Relaxed point defects in SnO2 (Pbcn)

Each is one defect in a periodic cell, named by the atoms that it adds and removes. Nearby atoms may have rearranged, and its site needn't be the most stable one. Unless it was free, the lattice is the bulk crystal's, which may come from another functional.

Pd in place of one Sn atom (O64PdSn31, charge +4, atomic moments summing to 1.7 μB), loosely relaxed in r2SCAN:
96
Lattice="9.4622 -5.7446 0 9.4622 5.7446 0 0 -5.7446 10.4772" pbc="T T T"
O 6.052 -3.471 0.428
O 5.789 -0.605 0.4
O 10.536 -0.647 0.423
O 15.247 -0.641 0.413
O 1.169 -0.319 0.446
O 5.978 2.247 0.36
O 10.737 2.339 0.426
O 10.94 -4.628 0.464
Sn 16.484 -1.991 1.273
Sn 7.101 -1.853 1.266
Sn 4.705 0.97 1.281
Sn 9.46 0.98 1.308
Sn 14.246 0.964 1.297
Pd 9.237 -4.979 1.445
Sn 2.494 -2.003 1.362
Sn 11.909 -1.747 1.383
O 12.818 -3.478 2.132
O 8.171 -3.578 2.181
O 3.587 -0.557 2.212
O 8.379 -0.61 2.203
O 8.172 2.276 2.208
O 17.658 -0.613 2.322
O 13.179 -0.542 2.27
O 12.99 2.24 2.255
O 5.901 -5.129 3.035
O 1.274 -2.252 2.992
O 10.686 -2.285 2.954
O 15.441 -2.286 3.018
O 6.042 -2.241 3
O 5.786 0.625 2.999
O 10.591 0.601 3
O 10.356 -5.126 3.08
Sn 11.818 -3.795 3.914
Sn 4.732 -0.928 3.922
Sn 9.464 -0.933 3.927
Sn 7.062 1.899 3.93
Sn 11.845 1.899 3.95
Sn 9.469 -6.801 4.017
Sn 7.079 -3.768 3.979
Sn 14.245 -0.97 3.972
O 8.385 -5.121 4.82
O 13.075 -5.106 4.809
O 17.625 -2.294 4.847
O 3.446 -2.234 4.791
O 8.191 -2.242 4.828
O 12.888 -2.223 4.792
O 8.373 0.627 4.798
O 13.171 0.626 4.812
O 5.893 -6.328 5.649
O 1.276 -3.444 5.633
O 10.724 -3.449 5.626
O 5.8 -0.576 5.64
O 10.56 -0.576 5.638
O 10.561 -6.318 5.66
O 15.446 -3.459 5.651
O 6 -3.446 5.661
Sn 11.846 -7.627 6.523
Sn 4.773 -4.787 6.542
Sn 7.057 -1.88 6.548
Sn 11.827 -1.892 6.539
Sn 9.451 0.994 6.505
Sn 7.102 -7.678 6.577
Sn 14.177 -4.763 6.556
Sn 9.484 -4.741 6.575
O 8.389 -6.337 7.424
O 3.505 -3.444 7.379
O 8.202 -3.424 7.444
O 13.113 -0.582 7.424
O 8.31 -0.543 7.409
O 13.087 -6.332 7.456
O 17.662 -3.477 7.464
O 12.904 -3.449 7.45
O 5.858 -5.139 8.248
O 6.032 -8.002 8.293
O 10.75 -8.032 8.274
O 1.044 -5.119 8.257
O 10.555 -5.109 8.29
O 15.254 -5.11 8.299
O 6.008 -2.239 8.297
O 10.747 -2.206 8.293
Sn 2.434 -3.859 9.02
Sn 4.752 -6.7 9.132
Sn 9.472 -6.69 9.146
Sn 7.114 -3.825 9.143
Sn 9.378 -0.948 9.058
Sn 14.156 -6.693 9.167
Sn 11.833 -3.803 9.171
Sn 16.567 -3.825 9.167
O 3.686 -5.117 9.986
O 8.261 -8.045 10.088
O 12.792 -8.046 10.099
O 8.379 -5.133 10.066
O 13.068 -5.142 10.112
O 8.232 -2.247 10.095
O 12.921 -2.23 10.068
O 17.781 -5.201 10.161

Pd in place of one Sn atom (O64PdSn31, charge -1, atomic moments summing to 1 μB), loosely relaxed in r2SCAN:
96
Lattice="9.4622 -5.7446 0 9.4622 5.7446 0 0 -5.7446 10.4772" pbc="T T T"
O 1.194 -0.68 0.323
O 6.009 -3.496 0.413
O 10.728 -3.489 0.399
O 5.837 -0.622 0.423
O 10.551 -0.617 0.416
O 15.284 -0.613 0.402
O 10.759 2.233 0.41
O 6.019 2.262 0.42
Pd 9.487 -4.854 1.3
Sn 2.386 -1.931 1.303
Sn 7.108 -1.937 1.336
Sn 11.812 -1.947 1.305
Sn 16.578 -1.897 1.296
Sn 4.745 0.947 1.312
Sn 14.191 0.946 1.305
Sn 9.47 0.956 1.31
O 12.93 -3.488 2.208
O 3.652 -0.612 2.209
O 8.364 -0.575 2.212
O 13.101 -0.626 2.193
O 17.838 -0.572 2.192
O 8.203 2.284 2.199
O 12.921 2.251 2.209
O 8.168 -3.395 2.282
O 5.802 -5.121 3.038
O 10.564 -5.123 3.033
O 1.284 -2.247 3.03
O 15.488 -2.232 3.024
O 5.82 0.639 3.045
O 10.551 0.628 3.038
O 5.971 -2.235 3.055
O 10.767 -2.225 3.054
Sn 9.471 -6.66 3.91
Sn 7.098 -3.807 3.927
Sn 11.82 -3.818 3.921
Sn 4.727 -0.933 3.942
Sn 9.455 -0.947 3.923
Sn 14.187 -0.945 3.922
Sn 7.109 1.943 3.916
Sn 11.826 1.933 3.93
O 8.363 -5.125 4.841
O 13.106 -5.118 4.835
O 3.454 -2.252 4.836
O 12.931 -2.262 4.827
O 17.658 -2.236 4.813
O 8.372 0.629 4.821
O 13.095 0.617 4.831
O 8.19 -2.235 4.853
O 5.819 -6.365 5.65
O 10.56 -6.357 5.649
O 15.482 -3.484 5.644
O 10.554 -0.617 5.644
O 1.274 -3.487 5.652
O 6.009 -3.488 5.663
O 10.74 -3.489 5.654
O 5.824 -0.611 5.666
Sn 7.105 -7.665 6.545
Sn 11.833 -1.921 6.54
Sn 9.465 0.942 6.542
Sn 11.824 -7.675 6.558
Sn 4.733 -4.799 6.552
Sn 9.464 -4.797 6.551
Sn 14.207 -4.787 6.553
Sn 7.101 -1.923 6.56
O 8.381 -6.364 7.444
O 13.108 -6.362 7.439
O 12.924 -3.49 7.436
O 17.658 -3.489 7.437
O 13.119 -0.628 7.446
O 3.454 -3.496 7.451
O 8.188 -3.491 7.451
O 8.378 -0.616 7.451
O 1.113 -5.14 8.241
O 6.017 -8.017 8.263
O 10.736 -8.004 8.275
O 5.839 -5.138 8.269
O 10.559 -5.135 8.27
O 15.29 -5.128 8.278
O 6.004 -2.262 8.277
O 10.742 -2.27 8.253
Sn 4.757 -6.709 9.17
Sn 9.464 -6.697 9.173
Sn 14.187 -6.697 9.165
Sn 2.357 -3.844 9.183
Sn 7.102 -3.822 9.173
Sn 11.835 -3.822 9.159
Sn 16.588 -3.827 9.183
Sn 9.487 -0.942 9.176
O 17.864 -5.135 10.05
O 8.166 -7.974 10.055
O 12.917 -8.008 10.061
O 3.681 -5.129 10.054
O 8.384 -5.12 10.063
O 13.103 -5.135 10.058
O 8.193 -2.256 10.057
O 12.957 -2.286 10.058

Pd in place of one Sn atom (O64PdSn31, charge +1, atomic moments summing to 0.9 μB), relaxed in r2SCAN:
96
Lattice="9.4622 -5.7446 0 9.4622 5.7446 0 0 -5.7446 10.4772" pbc="T T T"
O 6.041 -3.497 0.427
O 1.076 -0.581 0.439
O 5.826 -0.619 0.408
O 10.549 -0.627 0.414
O 15.285 -0.614 0.403
O 6.003 2.256 0.404
O 10.742 2.276 0.418
O 10.689 -3.561 0.46
Pd 9.467 -4.885 1.31
Sn 2.383 -1.924 1.33
Sn 7.123 -1.916 1.286
Sn 11.818 -1.912 1.334
Sn 16.553 -1.925 1.286
Sn 4.739 0.945 1.307
Sn 14.199 0.948 1.309
Sn 9.467 0.957 1.308
O 8.248 -3.555 2.164
O 12.892 -3.5 2.188
O 3.654 -0.615 2.215
O 8.388 -0.624 2.205
O 13.116 -0.617 2.21
O 17.86 -0.58 2.178
O 8.194 2.276 2.201
O 12.933 2.258 2.215
O 5.847 -5.134 3.023
O 10.539 -5.123 2.988
O 1.282 -2.252 3.036
O 6.058 -2.269 3.017
O 10.735 -2.25 3.048
O 15.485 -2.242 3.02
O 5.829 0.62 3.028
O 10.557 0.621 3.031
Sn 9.478 -6.693 3.937
Sn 7.117 -3.832 3.933
Sn 11.83 -3.818 3.93
Sn 4.756 -0.957 3.926
Sn 9.467 -0.933 3.942
Sn 14.204 -0.946 3.934
Sn 7.101 1.931 3.925
Sn 11.837 1.922 3.936
O 8.398 -5.125 4.818
O 13.111 -5.128 4.816
O 3.471 -2.257 4.824
O 8.198 -2.258 4.821
O 12.923 -2.254 4.818
O 17.649 -2.241 4.814
O 8.375 0.626 4.825
O 13.115 0.617 4.824
O 10.576 -6.342 5.641
O 6.02 -3.488 5.648
O 15.475 -3.481 5.648
O 5.829 -0.612 5.649
O 5.831 -6.352 5.652
O 1.279 -3.477 5.652
O 10.746 -3.481 5.65
O 10.555 -0.607 5.664
Sn 7.099 -7.662 6.548
Sn 11.839 -7.665 6.548
Sn 4.738 -4.787 6.549
Sn 9.473 -4.784 6.55
Sn 14.2 -4.789 6.547
Sn 7.099 -1.921 6.549
Sn 11.84 -1.916 6.548
Sn 9.464 0.961 6.547
O 8.383 -6.352 7.431
O 13.109 -6.357 7.446
O 3.456 -3.487 7.448
O 8.196 -3.476 7.445
O 12.926 -3.48 7.448
O 17.654 -3.481 7.446
O 13.106 -0.606 7.445
O 8.361 -0.598 7.455
O 6.017 -7.997 8.278
O 10.74 -8.003 8.277
O 1.074 -5.123 8.282
O 5.821 -5.126 8.274
O 10.561 -5.119 8.272
O 15.286 -5.127 8.279
O 6.004 -2.258 8.272
O 10.75 -2.241 8.281
Sn 4.734 -6.691 9.163
Sn 9.469 -6.677 9.153
Sn 14.183 -6.701 9.169
Sn 2.361 -3.832 9.162
Sn 7.1 -3.822 9.161
Sn 11.836 -3.813 9.171
Sn 16.567 -3.819 9.166
Sn 9.459 -0.949 9.159
O 8.208 -7.999 10.049
O 12.879 -8.013 10.081
O 3.626 -5.135 10.075
O 8.379 -5.124 10.064
O 13.105 -5.127 10.069
O 17.858 -5.124 10.11
O 8.193 -2.252 10.06
O 12.914 -2.242 10.075

Pd in place of one Sn atom (O64PdSn31, charge +3, atomic moments summing to 2.6 μB), loosely relaxed in r2SCAN:
96
Lattice="9.4622 -5.7446 0 9.4622 5.7446 0 0 -5.7446 10.4772" pbc="T T T"
O 1.08 -0.594 0.433
O 5.804 -0.614 0.398
O 10.547 -0.623 0.41
O 15.307 -0.606 0.401
O 5.992 2.254 0.395
O 10.748 2.273 0.407
O 10.66 -3.568 0.484
O 6.088 -3.504 0.455
Pd 9.471 -4.925 1.31
Sn 16.544 -1.95 1.289
Sn 2.397 -1.948 1.328
Sn 7.117 -1.865 1.276
Sn 11.826 -1.863 1.344
Sn 4.734 0.949 1.304
Sn 9.47 0.965 1.309
Sn 14.206 0.95 1.314
O 8.282 -3.567 2.14
O 12.851 -3.505 2.163
O 3.636 -0.607 2.216
O 8.396 -0.623 2.208
O 13.139 -0.614 2.22
O 17.862 -0.595 2.183
O 8.193 2.272 2.211
O 12.947 2.255 2.223
O 5.874 -5.135 3.018
O 10.528 -5.144 2.971
O 1.287 -2.267 3.029
O 6.072 -2.269 3.003
O 10.704 -2.276 3.04
O 15.471 -2.259 3.018
O 5.82 0.613 3.022
O 10.569 0.604 3.027
Sn 11.839 -3.827 3.938
Sn 4.757 -0.966 3.926
Sn 14.225 -0.944 3.945
Sn 7.089 1.918 3.933
Sn 11.842 1.909 3.942
Sn 9.477 -6.747 3.953
Sn 7.099 -3.82 3.953
Sn 9.463 -0.921 3.957
O 8.427 -5.117 4.778
O 13.112 -5.135 4.811
O 3.475 -2.264 4.822
O 8.203 -2.264 4.818
O 17.635 -2.256 4.823
O 12.913 -2.246 4.793
O 8.37 0.625 4.834
O 13.13 0.614 4.821
O 10.58 -6.338 5.63
O 10.752 -3.483 5.642
O 5.833 -0.609 5.645
O 5.848 -6.341 5.657
O 1.277 -3.474 5.655
O 6.018 -3.478 5.656
O 15.459 -3.471 5.652
O 10.556 -0.601 5.675
Sn 11.84 -7.658 6.543
Sn 4.739 -4.782 6.547
Sn 9.481 -4.78 6.546
Sn 14.201 -4.797 6.548
Sn 11.845 -1.918 6.537
Sn 7.096 -7.663 6.558
Sn 7.101 -1.913 6.553
Sn 9.46 0.967 6.551
O 8.387 -6.347 7.421
O 3.461 -3.478 7.44
O 8.202 -3.474 7.442
O 12.944 -3.47 7.444
O 13.093 -0.596 7.439
O 13.108 -6.355 7.451
O 17.65 -3.482 7.455
O 8.363 -0.594 7.466
O 6.028 -7.99 8.303
O 10.74 -8.009 8.28
O 1.05 -5.114 8.322
O 5.809 -5.129 8.276
O 10.569 -5.12 8.264
O 15.291 -5.134 8.286
O 6.005 -2.264 8.275
O 10.769 -2.255 8.273
Sn 9.477 -6.667 9.141
Sn 2.38 -3.818 9.145
Sn 9.464 -1.002 9.145
Sn 4.716 -6.688 9.152
Sn 14.186 -6.71 9.17
Sn 7.099 -3.835 9.155
Sn 11.852 -3.827 9.164
Sn 16.562 -3.825 9.158
O 8.238 -8.022 10.059
O 12.871 -8.014 10.095
O 3.603 -5.136 10.079
O 8.369 -5.141 10.069
O 13.12 -5.133 10.075
O 17.876 -5.143 10.125
O 8.193 -2.267 10.067
O 12.932 -2.258 10.077

Ru in place of one Sn atom (O64RuSn31, charge -2, atomic moments summing to 1.8 μB), relaxed in r2SCAN:
96
Lattice="9.4622 -5.7446 0 9.4622 5.7446 0 0 -5.7446 10.4772" pbc="T T T"
O 5.993 -3.49 0.398
O 10.725 -3.51 0.417
O 1.087 -0.597 0.417
O 5.836 -0.625 0.422
O 10.551 -0.614 0.412
O 15.27 -0.614 0.403
O 6.01 2.264 0.415
O 10.734 2.266 0.417
Ru 9.463 -4.872 1.307
Sn 7.121 -1.959 1.31
Sn 11.803 -1.958 1.306
Sn 2.353 -1.898 1.317
Sn 16.571 -1.898 1.299
Sn 4.742 0.949 1.312
Sn 14.183 0.949 1.304
Sn 9.462 0.951 1.308
O 8.203 -3.507 2.2
O 12.933 -3.488 2.217
O 3.655 -0.614 2.211
O 8.373 -0.613 2.201
O 13.089 -0.624 2.192
O 17.837 -0.596 2.198
O 8.192 2.267 2.197
O 12.915 2.265 2.199
O 5.807 -5.13 3.03
O 1.275 -2.257 3.037
O 6.01 -2.258 3.034
O 15.476 -2.243 3.024
O 5.829 0.622 3.038
O 10.548 0.624 3.032
O 10.562 -5.131 3.057
O 10.758 -2.235 3.057
Sn 9.472 -6.659 3.914
Sn 7.12 -3.828 3.903
Sn 11.811 -3.834 3.928
Sn 14.177 -0.954 3.918
Sn 4.743 -0.95 3.931
Sn 9.462 -0.948 3.923
Sn 7.103 1.939 3.918
Sn 11.828 1.928 3.921
O 8.358 -5.131 4.846
O 13.109 -5.132 4.829
O 3.464 -2.26 4.827
O 8.195 -2.254 4.826
O 12.922 -2.267 4.832
O 17.655 -2.241 4.815
O 8.37 0.622 4.814
O 13.093 0.613 4.824
O 5.813 -6.364 5.644
O 1.276 -3.488 5.645
O 6.013 -3.496 5.639
O 15.472 -3.485 5.643
O 10.554 -0.612 5.645
O 10.555 -6.361 5.662
O 10.736 -3.484 5.669
O 5.826 -0.616 5.655
Sn 7.099 -7.662 6.541
Sn 11.826 -7.676 6.55
Sn 4.731 -4.793 6.545
Sn 14.193 -4.789 6.545
Sn 7.099 -1.932 6.541
Sn 11.827 -1.918 6.549
Sn 9.461 0.949 6.537
Sn 9.463 -4.796 6.553
O 8.371 -6.356 7.445
O 13.1 -6.361 7.437
O 8.187 -3.487 7.447
O 12.917 -3.484 7.448
O 17.652 -3.483 7.423
O 8.37 -0.616 7.429
O 13.112 -0.619 7.447
O 3.449 -3.495 7.452
O 1.102 -5.131 8.246
O 6.005 -8.013 8.26
O 10.731 -7.999 8.267
O 5.829 -5.132 8.267
O 10.553 -5.123 8.278
O 15.277 -5.131 8.263
O 5.999 -2.26 8.264
O 10.732 -2.241 8.276
Sn 4.748 -6.7 9.173
Sn 9.463 -6.692 9.168
Sn 14.182 -6.695 9.16
Sn 2.342 -3.829 9.188
Sn 7.096 -3.818 9.169
Sn 11.823 -3.806 9.172
Sn 16.577 -3.835 9.165
Sn 9.451 -0.916 9.178
O 8.168 -7.981 10.037
O 17.825 -5.133 10.037
O 12.914 -8.003 10.059
O 3.655 -5.132 10.063
O 8.376 -5.122 10.061
O 13.095 -5.123 10.055
O 8.186 -2.259 10.056
O 12.911 -2.243 10.069

Ru in place of one Sn atom (O64RuSn31, atomic moments summing to 1.9 μB), loosely relaxed in r2SCAN:
96
Lattice="9.4622 -5.7446 0 9.4622 5.7446 0 0 -5.7446 10.4772" pbc="T T T"
O 6.003 -3.49 0.405
O 10.71 -3.549 0.443
O 1.07 -0.584 0.441
O 5.825 -0.623 0.419
O 10.549 -0.624 0.414
O 15.283 -0.612 0.4
O 6.004 2.26 0.412
O 10.734 2.269 0.415
Ru 9.461 -4.865 1.306
Sn 2.369 -1.913 1.314
Sn 7.118 -1.946 1.295
Sn 11.808 -1.946 1.317
Sn 16.557 -1.913 1.299
Sn 4.732 0.947 1.309
Sn 14.191 0.946 1.303
Sn 9.462 0.95 1.306
O 8.215 -3.552 2.172
O 12.922 -3.489 2.211
O 3.643 -0.613 2.215
O 8.378 -0.626 2.201
O 13.101 -0.624 2.196
O 17.856 -0.585 2.175
O 8.19 2.269 2.199
O 12.921 2.26 2.203
O 5.823 -5.135 3.023
O 10.52 -5.101 3.011
O 6.031 -2.263 3.024
O 1.28 -2.249 3.03
O 15.481 -2.243 3.027
O 5.826 0.618 3.032
O 10.547 0.626 3.032
O 10.749 -2.237 3.053
Sn 9.472 -6.683 3.922
Sn 7.115 -3.832 3.91
Sn 11.82 -3.822 3.925
Sn 4.743 -0.953 3.926
Sn 9.462 -0.942 3.93
Sn 14.186 -0.95 3.922
Sn 7.099 1.932 3.921
Sn 11.83 1.927 3.924
O 8.377 -5.132 4.828
O 13.106 -5.129 4.822
O 3.463 -2.259 4.825
O 8.191 -2.259 4.82
O 12.919 -2.259 4.829
O 17.649 -2.244 4.814
O 8.371 0.621 4.82
O 13.101 0.617 4.822
O 5.817 -6.359 5.646
O 10.562 -6.354 5.645
O 1.275 -3.484 5.646
O 6.016 -3.495 5.64
O 15.471 -3.487 5.644
O 5.823 -0.617 5.649
O 10.739 -3.485 5.657
O 10.55 -0.612 5.655
Sn 7.094 -7.663 6.542
Sn 11.829 -7.673 6.55
Sn 4.731 -4.792 6.546
Sn 9.466 -4.792 6.55
Sn 14.193 -4.792 6.546
Sn 7.095 -1.928 6.543
Sn 9.46 0.953 6.543
Sn 11.83 -1.918 6.55
O 8.376 -6.357 7.436
O 13.103 -6.362 7.441
O 8.188 -3.484 7.445
O 12.915 -3.486 7.447
O 17.648 -3.484 7.434
O 8.363 -0.609 7.445
O 13.109 -0.615 7.445
O 3.446 -3.495 7.451
O 6.005 -8.003 8.264
O 10.733 -8.003 8.272
O 1.085 -5.131 8.265
O 5.823 -5.127 8.27
O 10.553 -5.123 8.272
O 15.28 -5.128 8.271
O 6.001 -2.258 8.268
O 10.738 -2.242 8.279
Sn 4.739 -6.693 9.17
Sn 9.464 -6.686 9.162
Sn 14.182 -6.697 9.166
Sn 2.346 -3.831 9.183
Sn 7.094 -3.817 9.167
Sn 11.825 -3.813 9.171
Sn 16.567 -3.822 9.167
Sn 9.453 -0.935 9.171
O 8.177 -7.981 10.038
O 12.896 -8.008 10.067
O 3.637 -5.136 10.068
O 8.376 -5.119 10.06
O 13.098 -5.126 10.059
O 17.864 -5.101 10.079
O 8.184 -2.249 10.061
O 12.907 -2.242 10.065

Ru in place of one Sn atom (O64RuSn31, charge +2, atomic moments summing to 1.9 μB), relaxed in r2SCAN:
96
Lattice="9.4622 -5.7446 0 9.4622 5.7446 0 0 -5.7446 10.4772" pbc="T T T"
O 6.044 -3.489 0.433
O 5.793 -0.601 0.393
O 10.537 -0.648 0.413
O 15.297 -0.608 0.401
O 5.987 2.259 0.396
O 10.737 2.267 0.411
O 10.653 -3.64 0.533
O 1.034 -0.589 0.461
Ru 9.463 -4.87 1.308
Sn 2.387 -1.941 1.319
Sn 7.092 -1.877 1.261
Sn 16.537 -1.943 1.293
Sn 4.718 0.954 1.304
Sn 9.462 0.951 1.306
Sn 14.205 0.954 1.309
Sn 11.833 -1.876 1.355
O 8.273 -3.639 2.083
O 12.881 -3.489 2.182
O 3.628 -0.608 2.213
O 8.389 -0.647 2.201
O 13.134 -0.601 2.221
O 17.892 -0.589 2.151
O 8.186 2.267 2.203
O 12.937 2.259 2.218
O 10.508 -5.106 2.938
O 5.885 -5.142 3.007
O 6.068 -2.274 2.999
O 10.725 -2.255 3.041
O 1.276 -2.248 3.025
O 15.479 -2.25 3.025
O 5.822 0.609 3.014
O 10.556 0.617 3.025
Sn 7.099 -3.822 3.947
Sn 11.842 -3.81 3.926
Sn 4.746 -0.959 3.917
Sn 9.468 -0.93 3.948
Sn 14.216 -0.943 3.943
Sn 7.089 1.917 3.928
Sn 11.833 1.92 3.935
Sn 9.469 -6.722 3.951
O 8.417 -5.113 4.777
O 13.104 -5.13 4.81
O 3.464 -2.256 4.819
O 8.193 -2.263 4.81
O 17.636 -2.252 4.819
O 12.921 -2.246 4.814
O 8.371 0.622 4.829
O 13.127 0.627 4.813
O 10.571 -6.34 5.635
O 6.011 -3.48 5.649
O 10.742 -3.483 5.633
O 15.466 -3.483 5.649
O 5.823 -0.612 5.639
O 5.838 -6.34 5.654
O 1.272 -3.473 5.651
O 10.552 -0.601 5.671
Sn 11.834 -7.659 6.544
Sn 4.731 -4.782 6.546
Sn 9.467 -4.779 6.54
Sn 14.194 -4.795 6.546
Sn 7.091 -1.913 6.548
Sn 11.837 -1.92 6.54
Sn 7.088 -7.666 6.552
Sn 9.458 0.966 6.552
O 8.374 -6.347 7.42
O 3.452 -3.479 7.442
O 8.19 -3.473 7.439
O 12.921 -3.483 7.443
O 13.088 -0.596 7.437
O 13.102 -6.357 7.452
O 17.646 -3.482 7.459
O 8.355 -0.595 7.457
O 6.004 -7.99 8.279
O 10.731 -8.008 8.283
O 1.045 -5.112 8.315
O 5.796 -5.117 8.279
O 10.552 -5.123 8.264
O 15.282 -5.129 8.283
O 5.999 -2.256 8.274
O 10.752 -2.252 8.273
Sn 4.709 -6.687 9.149
Sn 9.456 -6.675 9.145
Sn 2.364 -3.822 9.144
Sn 9.457 -0.977 9.141
Sn 14.179 -6.704 9.175
Sn 7.091 -3.824 9.156
Sn 11.835 -3.828 9.164
Sn 16.546 -3.81 9.165
O 8.201 -8 10.052
O 12.857 -8.019 10.094
O 3.575 -5.143 10.086
O 8.366 -5.129 10.067
O 13.101 -5.136 10.077
O 8.188 -2.247 10.066
O 12.909 -2.25 10.066
O 17.881 -5.106 10.154

Ru in place of one Sn atom (O64RuSn31, charge +4), loosely relaxed in r2SCAN:
96
Lattice="9.4622 -5.7446 0 9.4622 5.7446 0 0 -5.7446 10.4772" pbc="T T T"
O 5.758 -0.599 0.377
O 10.53 -0.646 0.408
O 15.321 -0.604 0.401
O 5.97 2.25 0.384
O 10.738 2.261 0.396
O 6.1 -3.507 0.468
O 1.029 -0.606 0.452
O 10.591 -3.685 0.585
Sn 7.078 -1.817 1.246
Ru 9.461 -4.911 1.31
Sn 2.405 -1.972 1.31
Sn 16.512 -1.974 1.301
Sn 4.702 0.951 1.295
Sn 9.459 0.956 1.305
Sn 14.217 0.952 1.317
Sn 11.842 -1.819 1.367
O 8.329 -3.685 2.03
O 12.821 -3.506 2.146
O 3.599 -0.604 2.212
O 8.392 -0.647 2.205
O 13.162 -0.599 2.235
O 17.891 -0.605 2.159
O 8.179 2.261 2.216
O 12.947 2.251 2.227
O 10.49 -5.13 2.863
O 5.921 -5.155 3
O 1.269 -2.259 3.009
O 6.077 -2.281 2.979
O 10.703 -2.282 3.027
O 15.453 -2.283 3.025
O 5.806 0.59 2.997
O 10.567 0.595 3.019
Sn 11.867 -3.798 3.937
Sn 4.736 -0.972 3.913
Sn 7.068 1.885 3.937
Sn 11.834 1.902 3.943
Sn 9.453 -6.794 3.972
Sn 7.068 -3.812 3.971
Sn 9.464 -0.931 3.959
Sn 14.241 -0.944 3.956
O 8.468 -5.092 4.704
O 13.099 -5.138 4.8
O 3.456 -2.265 4.813
O 8.189 -2.274 4.808
O 17.605 -2.276 4.827
O 12.921 -2.234 4.799
O 8.366 0.61 4.839
O 13.145 0.623 4.808
O 10.567 -6.341 5.615
O 10.746 -3.487 5.617
O 5.82 -0.614 5.63
O 5.859 -6.326 5.658
O 1.261 -3.473 5.653
O 6.006 -3.473 5.662
O 15.449 -3.484 5.654
O 10.547 -0.601 5.688
Sn 11.833 -7.651 6.537
Sn 4.728 -4.781 6.546
Sn 9.473 -4.778 6.53
Sn 14.192 -4.809 6.546
Sn 11.844 -1.929 6.53
Sn 7.075 -7.673 6.562
Sn 7.088 -1.905 6.554
Sn 9.447 0.968 6.562
O 8.374 -6.347 7.403
O 3.452 -3.473 7.429
O 8.196 -3.473 7.437
O 12.933 -3.484 7.437
O 13.061 -0.582 7.432
O 13.101 -6.359 7.46
O 17.636 -3.485 7.474
O 8.354 -0.596 7.477
O 5.999 -7.98 8.293
O 10.73 -8.019 8.283
O 5.773 -5.121 8.283
O 10.552 -5.135 8.253
O 15.284 -5.138 8.292
O 6.002 -2.265 8.278
O 10.775 -2.277 8.263
O 0.989 -5.091 8.388
Sn 4.677 -6.689 9.134
Sn 9.456 -6.676 9.134
Sn 2.39 -3.812 9.12
Sn 7.085 -3.842 9.147
Sn 9.467 -1.048 9.121
Sn 14.185 -6.717 9.178
Sn 11.85 -3.859 9.153
Sn 16.518 -3.8 9.155
O 8.218 -8.026 10.065
O 12.844 -8.025 10.111
O 3.534 -5.155 10.091
O 8.349 -5.15 10.071
O 13.112 -5.154 10.093
O 8.187 -2.258 10.081
O 12.928 -2.283 10.065
O 17.895 -5.127 10.229

Ru in place of one Sn atom (O64RuSn31, charge -4), loosely relaxed in r2SCAN:
96
Lattice="9.4622 -5.7446 0 9.4622 5.7446 0 0 -5.7446 10.4772" pbc="T T T"
O 5.995 -3.496 0.419
O 10.695 -3.436 0.373
O 1.146 -0.564 0.386
O 5.845 -0.628 0.44
O 10.559 -0.586 0.424
O 15.258 -0.617 0.413
O 6.012 2.266 0.436
O 10.727 2.274 0.42
Ru 9.46 -4.855 1.315
Sn 7.128 -1.969 1.333
Sn 11.79 -1.967 1.302
Sn 2.342 -1.876 1.316
Sn 16.575 -1.878 1.317
Sn 4.741 0.946 1.323
Sn 14.175 0.947 1.31
Sn 9.458 0.965 1.318
O 12.922 -3.497 2.215
O 3.662 -0.618 2.223
O 8.36 -0.588 2.21
O 13.075 -0.628 2.194
O 17.776 -0.57 2.247
O 8.188 2.273 2.213
O 12.902 2.266 2.197
O 8.225 -3.44 2.26
O 1.268 -2.264 3.039
O 15.457 -2.256 3.034
O 10.54 0.624 3.043
O 10.567 -5.152 3.053
O 5.771 -5.128 3.05
O 5.993 -2.258 3.053
O 10.771 -2.224 3.074
O 5.826 0.623 3.055
Sn 9.457 -6.656 3.908
Sn 11.797 -3.851 3.926
Sn 7.123 -3.844 3.902
Sn 4.737 -0.95 3.945
Sn 9.449 -0.96 3.921
Sn 14.162 -0.962 3.925
Sn 7.099 1.942 3.932
Sn 11.824 1.928 3.923
O 13.109 -5.137 4.843
O 3.459 -2.266 4.836
O 8.186 -2.255 4.845
O 12.919 -2.284 4.842
O 17.651 -2.247 4.833
O 8.363 0.615 4.82
O 13.077 0.604 4.839
O 8.35 -5.138 4.88
O 1.271 -3.495 5.649
O 6.011 -3.502 5.648
O 10.546 -0.621 5.645
O 5.804 -6.373 5.655
O 10.55 -6.369 5.671
O 10.731 -3.49 5.681
O 15.469 -3.491 5.658
O 5.822 -0.622 5.67
Sn 9.455 0.939 6.541
Sn 7.096 -7.665 6.558
Sn 11.821 -7.684 6.558
Sn 4.728 -4.798 6.557
Sn 9.464 -4.805 6.571
Sn 14.191 -4.793 6.558
Sn 7.097 -1.939 6.556
Sn 11.823 -1.921 6.557
O 13.097 -6.367 7.443
O 17.652 -3.49 7.431
O 8.368 -0.624 7.442
O 8.372 -6.364 7.466
O 3.446 -3.501 7.463
O 8.186 -3.494 7.463
O 12.914 -3.49 7.456
O 13.115 -0.628 7.457
O 1.108 -5.14 8.23
O 5.998 -8.029 8.271
O 10.73 -8.001 8.267
O 5.843 -5.143 8.273
O 10.557 -5.132 8.292
O 15.273 -5.14 8.271
O 5.995 -2.269 8.276
O 10.728 -2.251 8.278
Sn 4.755 -6.707 9.188
Sn 9.469 -6.705 9.191
Sn 14.181 -6.697 9.169
Sn 16.584 -3.851 9.186
Sn 2.333 -3.847 9.208
Sn 7.094 -3.818 9.19
Sn 11.819 -3.802 9.182
Sn 9.463 -0.912 9.204
O 8.147 -7.969 10.038
O 12.921 -8.002 10.058
O 17.814 -5.154 10.057
O 3.685 -5.128 10.061
O 8.377 -5.122 10.07
O 13.092 -5.122 10.056
O 8.187 -2.263 10.072
O 12.923 -2.255 10.078
